Relaxed point defects in ZnGa2TeSe3 (P1)

Each is one defect in a periodic cell, named by the atoms that it adds and removes. Nearby atoms may have rearranged, and its site needn't be the most stable one. Unless it was free, the lattice is the bulk crystal's, which may come from another functional.

Ga in place of one Zn atom (Ga15Se21Te7Zn6, charge -1), relaxed in r2SCAN+rVV10:
49
Lattice="2.8652 8.5034 5.568 8.522 -2.7653 -5.6343 0.1426 5.5865 -11.0829" pbc="T T T"
Ga 8.656 5.689 -13.932
Se 7.224 4.21 -12.643
Se 10.126 7.113 -12.572
Ga 8.671 2.922 -11.2
Zn 5.795 5.545 -11.152
Ga 8.788 8.467 -11.025
Se 4.324 4.259 -9.667
Te 1.548 6.785 -9.698
Te 7.373 1.337 -9.632
Te 7.377 6.848 -9.558
Se 9.857 9.797 -9.322
Ga 5.746 2.874 -8.292
Ga 5.798 8.454 -8.264
Se 4.701 12.481 -7.112
Se 4.247 1.458 -7.015
Se 1.54 4.261 -6.977
Se 7.23 4.318 -7.015
Se 4.327 6.951 -7.042
Se 7.319 9.85 -6.981
Se 10.093 6.896 -6.929
Ga 5.769 0.14 -5.685
Zn 8.59 2.832 -5.592
Ga 5.804 5.683 -5.593
Zn 2.958 8.37 -5.56
Zn 8.656 8.361 -5.571
Zn 2.854 2.812 -5.516
Ga 5.978 11.254 -5.545
Se 7.065 1.545 -4.167
Se 1.479 7.094 -4.078
Se 7.084 7.125 -4.148
Se 1.472 1.41 -4.03
Te 4.507 4.122 -3.963
Te 4.534 9.74 -3.985
Te 10.151 4.151 -3.941
Ga 2.991 0.019 -2.742
Ga 2.894 5.706 -2.682
Ga 8.539 5.813 -2.724
Ga 2.924 11.221 -2.575
Se 9.931 7.532 -1.766
Se 4.379 1.527 -1.46
Se 1.491 4.191 -1.412
Se 7.222 4.222 -1.411
Se 4.405 7.105 -1.383
Ga 10.95 5.34 -0.449
Ga 2.908 2.797 0.012
Zn 5.728 5.57 0.011
Ga 3.043 8.427 0.134
Se 4.216 4.261 1.454
Te 7.417 6.984 1.452
